Relaxed structures from a DFT study of CH3CH(CH2)CH3 adsorbed on Al/Ir-terminated IrAl(110)

They can include metastable forms and reference structures, such as a clean host or a free molecule. Learned potentials proposed many of the starting structures, and made any amorphous part.

A slab (Al32C4H9Ir32), relaxed in rev-vdW-DF2 with the first 32 atoms held:
77
Lattice="10.4141 0 0 -3.4714 9.8185 0 0 0 25" pbc="T T F"
Ir 0.868 1.227 6
Al 3.471 1.227 6
Ir 6.075 1.227 6
Al 8.678 1.227 6
Al 0 3.682 6
Ir 2.603 3.682 6
Al 5.207 3.682 6
Ir 7.81 3.682 6
Ir -0.868 6.136 6
Al 1.736 6.136 6
Ir 4.339 6.136 6
Al 6.943 6.136 6
Al -1.736 8.591 6
Ir 0.868 8.591 6
Al 3.471 8.591 6
Ir 6.075 8.591 6
Al 0 0 8.126
Ir 2.603 0 8.126
Al 5.207 0 8.126
Ir 7.81 0 8.126
Ir -0.868 2.455 8.126
Al 1.736 2.455 8.126
Ir 4.339 2.455 8.126
Al 6.943 2.455 8.126
Al -1.736 4.909 8.126
Ir 0.868 4.909 8.126
Al 3.471 4.909 8.126
Ir 6.075 4.909 8.126
Ir -2.603 7.364 8.126
Al 0 7.364 8.126
Ir 2.603 7.364 8.126
Al 5.207 7.364 8.126
Ir 6.081 1.221 10.204
Ir 0.838 1.25 10.203
Ir 2.604 3.683 10.198
Ir 7.843 3.66 10.204
Ir -0.867 6.137 10.198
Ir 4.342 6.134 10.193
Ir 0.865 8.592 10.193
Ir 6.067 8.595 10.204
Al 3.466 1.228 10.269
Al 8.678 1.224 10.302
Al 0.006 3.689 10.317
Al 5.212 3.682 10.276
Al 1.74 6.141 10.263
Al 6.946 6.133 10.269
Al -1.738 8.597 10.276
Al 3.464 8.58 10.28
Ir 2.599 0.013 12.271
Ir 4.341 2.445 12.279
Ir 6.087 4.913 12.27
Ir 0.9 4.957 12.283
Ir 2.591 7.346 12.281
Ir 7.804 7.363 12.28
Ir 4.327 9.797 12.296
Ir 9.54 2.448 12.433
Al 1.744 2.469 12.476
Al 6.934 2.474 12.465
Al -1.725 4.922 12.476
Al 3.495 4.908 12.539
Al 5.192 7.335 12.512
Al -0.008 7.387 12.542
Al -3.453 9.815 12.469
Al 1.712 9.794 12.508
H 7.898 0.241 14.474
C -0.821 2.522 14.622
H -0.513 3.55 14.869
H 0.005 1.877 14.971
H 7.457 2.675 14.995
C 8.341 2.167 15.437
C 8.062 0.673 15.5
H 8.913 0.124 15.936
H 7.155 0.441 16.079
H 8.626 3.813 16.849
C 8.496 2.721 16.864
H 9.377 2.28 17.356
H 7.612 2.488 17.477

A slab (Al32C4H9Ir32), relaxed in rev-vdW-DF2 with the first 32 atoms held:
77
Lattice="10.4141 0 0 -3.4714 9.8185 0 0 0 25" pbc="T T F"
Ir 0.868 1.227 6
Al 3.471 1.227 6
Ir 6.075 1.227 6
Al 8.678 1.227 6
Al 0 3.682 6
Ir 2.603 3.682 6
Al 5.207 3.682 6
Ir 7.81 3.682 6
Ir -0.868 6.136 6
Al 1.736 6.136 6
Ir 4.339 6.136 6
Al 6.943 6.136 6
Al -1.736 8.591 6
Ir 0.868 8.591 6
Al 3.471 8.591 6
Ir 6.075 8.591 6
Al 0 0 8.126
Ir 2.603 0 8.126
Al 5.207 0 8.126
Ir 7.81 0 8.126
Ir -0.868 2.455 8.126
Al 1.736 2.455 8.126
Ir 4.339 2.455 8.126
Al 6.943 2.455 8.126
Al -1.736 4.909 8.126
Ir 0.868 4.909 8.126
Al 3.471 4.909 8.126
Ir 6.075 4.909 8.126
Ir -2.603 7.364 8.126
Al 0 7.364 8.126
Ir 2.603 7.364 8.126
Al 5.207 7.364 8.126
Ir 0.868 1.227 10.199
Ir 6.044 1.248 10.203
Ir 2.635 3.659 10.204
Ir 7.804 3.688 10.204
Ir -0.864 6.135 10.193
Ir 4.347 6.132 10.205
Ir 0.867 8.59 10.198
Ir 6.073 8.594 10.193
Al 3.467 1.22 10.318
Al 8.673 1.227 10.276
Al 0.005 3.68 10.269
Al 5.21 3.684 10.302
Al 1.738 6.131 10.276
Al 6.951 6.147 10.28
Al -1.739 8.586 10.263
Al 3.469 8.596 10.269
Ir 7.797 0 12.271
Ir -0.869 2.461 12.28
Ir 0.868 4.897 12.27
Ir 6.091 4.927 12.296
Ir -2.59 7.383 12.281
Ir 2.613 7.366 12.279
Ir -0.902 9.772 12.283
Ir 4.343 2.465 12.433
Al 10.39 0.001 12.542
Al 1.727 2.441 12.478
Al 6.953 2.438 12.467
Al -1.713 4.933 12.51
Al 3.449 4.911 12.466
Al 0.009 7.342 12.539
Al 5.222 7.395 12.507
Al 1.724 9.806 12.475
H 5.879 4.757 14.458
C 4.329 2.37 14.623
H 3.467 1.733 14.873
H 5.218 1.808 14.96
H 3.458 4.319 15.032
C 4.251 3.662 15.45
C 5.558 4.44 15.489
H 6.379 3.826 15.895
H 5.477 5.364 16.081
H 2.847 2.807 16.893
C 3.824 3.311 16.886
H 4.559 2.635 17.352
H 3.75 4.215 17.509

A slab (Al32C4H9Ir32), relaxed in rev-vdW-DF2 with the first 32 atoms held:
77
Lattice="10.4141 0 0 -3.4714 9.8185 0 0 0 25" pbc="T T F"
Ir 0.868 1.227 6
Al 3.471 1.227 6
Ir 6.075 1.227 6
Al 8.678 1.227 6
Al 0 3.682 6
Ir 2.603 3.682 6
Al 5.207 3.682 6
Ir 7.81 3.682 6
Ir -0.868 6.136 6
Al 1.736 6.136 6
Ir 4.339 6.136 6
Al 6.943 6.136 6
Al -1.736 8.591 6
Ir 0.868 8.591 6
Al 3.471 8.591 6
Ir 6.075 8.591 6
Al 0 0 8.126
Ir 2.603 0 8.126
Al 5.207 0 8.126
Ir 7.81 0 8.126
Ir -0.868 2.455 8.126
Al 1.736 2.455 8.126
Ir 4.339 2.455 8.126
Al 6.943 2.455 8.126
Al -1.736 4.909 8.126
Ir 0.868 4.909 8.126
Al 3.471 4.909 8.126
Ir 6.075 4.909 8.126
Ir -2.603 7.364 8.126
Al 0 7.364 8.126
Ir 2.603 7.364 8.126
Al 5.207 7.364 8.126
Ir 0.901 1.206 10.205
Ir 6.074 1.229 10.197
Ir 2.605 3.682 10.201
Ir 7.813 3.68 10.192
Ir -0.872 6.138 10.199
Ir 4.337 6.138 10.194
Ir 0.841 8.611 10.203
Ir 6.076 8.588 10.201
Al 3.473 1.234 10.316
Al 8.685 1.227 10.273
Al 0.004 3.677 10.27
Al 5.211 3.688 10.269
Al 1.735 6.14 10.274
Al 6.936 6.127 10.273
Al -1.739 8.589 10.311
Al 3.467 8.59 10.269
Ir -0.861 2.46 12.267
Ir 4.368 2.495 12.285
Ir 0.865 4.907 12.28
Ir 6.068 4.904 12.284
Ir 7.782 7.325 12.285
Ir 2.592 7.378 12.269
Ir 4.338 9.813 12.276
Ir 2.586 0.001 12.43
Al 5.211 0.013 12.467
Al 10.406 0.005 12.473
Al 1.741 2.46 12.494
Al 6.963 2.462 12.532
Al 3.468 4.935 12.536
Al 8.668 4.887 12.53
Al 5.183 7.348 12.532
Al 0.002 7.354 12.459
C -0.597 9.6 14.595
H -2.123 8.059 14.781
H 0.357 9.078 14.782
H 0.182 0.514 14.928
H 3.02 0.798 14.997
C -1.699 8.88 15.401
C -2.838 9.816 15.794
H 6.766 9.276 16.307
H -0.318 7.498 16.383
H 1.002 0.789 16.469
C -1.088 8.237 16.652
H -1.858 7.726 17.252
H -0.614 9.002 17.289

A slab (Al32C4H9Ir32), relaxed in rev-vdW-DF2 with the first 32 atoms held:
77
Lattice="10.4141 0 0 -3.4714 9.8185 0 0 0 25" pbc="T T F"
Ir 0.868 1.227 6
Al 3.471 1.227 6
Ir 6.075 1.227 6
Al 8.678 1.227 6
Al 0 3.682 6
Ir 2.603 3.682 6
Al 5.207 3.682 6
Ir 7.81 3.682 6
Ir -0.868 6.136 6
Al 1.736 6.136 6
Ir 4.339 6.136 6
Al 6.943 6.136 6
Al -1.736 8.591 6
Ir 0.868 8.591 6
Al 3.471 8.591 6
Ir 6.075 8.591 6
Al 0 0 8.126
Ir 2.603 0 8.126
Al 5.207 0 8.126
Ir 7.81 0 8.126
Ir -0.868 2.455 8.126
Al 1.736 2.455 8.126
Ir 4.339 2.455 8.126
Al 6.943 2.455 8.126
Al -1.736 4.909 8.126
Ir 0.868 4.909 8.126
Al 3.471 4.909 8.126
Ir 6.075 4.909 8.126
Ir -2.603 7.364 8.126
Al 0 7.364 8.126
Ir 2.603 7.364 8.126
Al 5.207 7.364 8.126
Ir 0.868 1.227 10.2
Ir 6.075 1.229 10.191
Ir 2.573 3.703 10.206
Ir 7.813 3.679 10.195
Ir -0.841 6.116 10.204
Ir 4.333 6.142 10.205
Ir 0.876 8.586 10.204
Ir 6.077 8.59 10.193
Al 3.468 1.231 10.266
Al 8.677 1.222 10.262
Al 0.002 3.678 10.325
Al 5.203 3.682 10.275
Al 1.737 6.137 10.305
Al 6.946 6.137 10.266
Al -1.736 8.588 10.277
Al 3.479 8.6 10.284
Ir 2.615 0.002 12.279
Ir 7.829 0.02 12.282
Ir 4.331 2.445 12.265
Ir 9.514 2.405 12.284
Ir 6.076 4.919 12.274
Ir 7.816 7.344 12.27
Ir 2.621 7.378 12.302
Ir 0.889 4.917 12.443
Al 5.228 0.027 12.5
Al 1.727 2.445 12.485
Al 6.921 2.456 12.537
Al 3.479 4.885 12.475
Al 8.67 4.888 12.46
Al -0.021 7.367 12.453
Al 5.231 7.387 12.513
Al -3.457 9.792 12.542
H 2.436 7.212 14.509
C 0.54 4.997 14.628
H -0.392 5.558 14.813
H 0.316 3.953 14.895
H 3.556 4.92 14.874
C 1.893 7.018 15.478
H 0.982 7.638 15.471
C 1.585 5.535 15.617
H 2.666 3.629 15.714
C 2.865 4.712 15.714
H 2.561 7.381 16.275
H 3.427 4.963 16.628
H 1.074 5.426 16.599

A slab (Al32C4H9Ir32), relaxed in rev-vdW-DF2 with the first 32 atoms held:
77
Lattice="10.4141 0 0 -3.4714 9.8185 0 0 0 25" pbc="T T F"
Ir 0.868 1.227 6
Al 3.471 1.227 6
Ir 6.075 1.227 6
Al 8.678 1.227 6
Al 0 3.682 6
Ir 2.603 3.682 6
Al 5.207 3.682 6
Ir 7.81 3.682 6
Ir -0.868 6.136 6
Al 1.736 6.136 6
Ir 4.339 6.136 6
Al 6.943 6.136 6
Al -1.736 8.591 6
Ir 0.868 8.591 6
Al 3.471 8.591 6
Ir 6.075 8.591 6
Al 0 0 8.126
Ir 2.603 0 8.126
Al 5.207 0 8.126
Ir 7.81 0 8.126
Ir -0.868 2.455 8.126
Al 1.736 2.455 8.126
Ir 4.339 2.455 8.126
Al 6.943 2.455 8.126
Al -1.736 4.909 8.126
Ir 0.868 4.909 8.126
Al 3.471 4.909 8.126
Ir 6.075 4.909 8.126
Ir -2.603 7.364 8.126
Al 0 7.364 8.126
Ir 2.603 7.364 8.126
Al 5.207 7.364 8.126
Ir 0.867 1.229 10.197
Ir 6.108 1.206 10.204
Ir 2.606 3.68 10.193
Ir 7.812 3.682 10.201
Ir -0.87 6.138 10.194
Ir 4.335 6.137 10.199
Ir 0.869 8.588 10.201
Ir 6.048 8.612 10.203
Al 3.478 1.227 10.273
Al 8.68 1.234 10.316
Al 0.004 3.688 10.269
Al 5.211 3.677 10.269
Al 1.728 6.127 10.273
Al 6.942 6.14 10.275
Al -1.74 8.59 10.269
Al 3.468 8.589 10.31
Ir -0.84 2.495 12.286
Ir 4.346 2.46 12.267
Ir 0.86 4.902 12.284
Ir 6.071 4.906 12.28
Ir 2.576 7.325 12.284
Ir 7.799 7.379 12.269
Ir -0.87 9.812 12.276
Ir 4.319 9.817 12.43
Al 0.003 0.013 12.467
Al 5.198 0.007 12.473
Al 1.756 2.461 12.532
Al 6.948 2.459 12.494
Al -1.739 4.935 12.537
Al 3.46 4.886 12.529
Al -0.024 7.347 12.532
Al 5.211 7.354 12.457
C 4.596 9.586 14.595
H 3.079 8.031 14.748
H 5.557 9.077 14.784
H 5.375 0.479 14.937
H 8.193 0.783 15.005
C 3.498 8.842 15.386
C 2.352 9.763 15.794
H 4.881 7.443 16.34
H 1.542 9.206 16.289
H 6.184 0.721 16.49
C 4.11 8.176 16.624
H 3.341 7.653 17.213
H 4.583 8.929 17.276
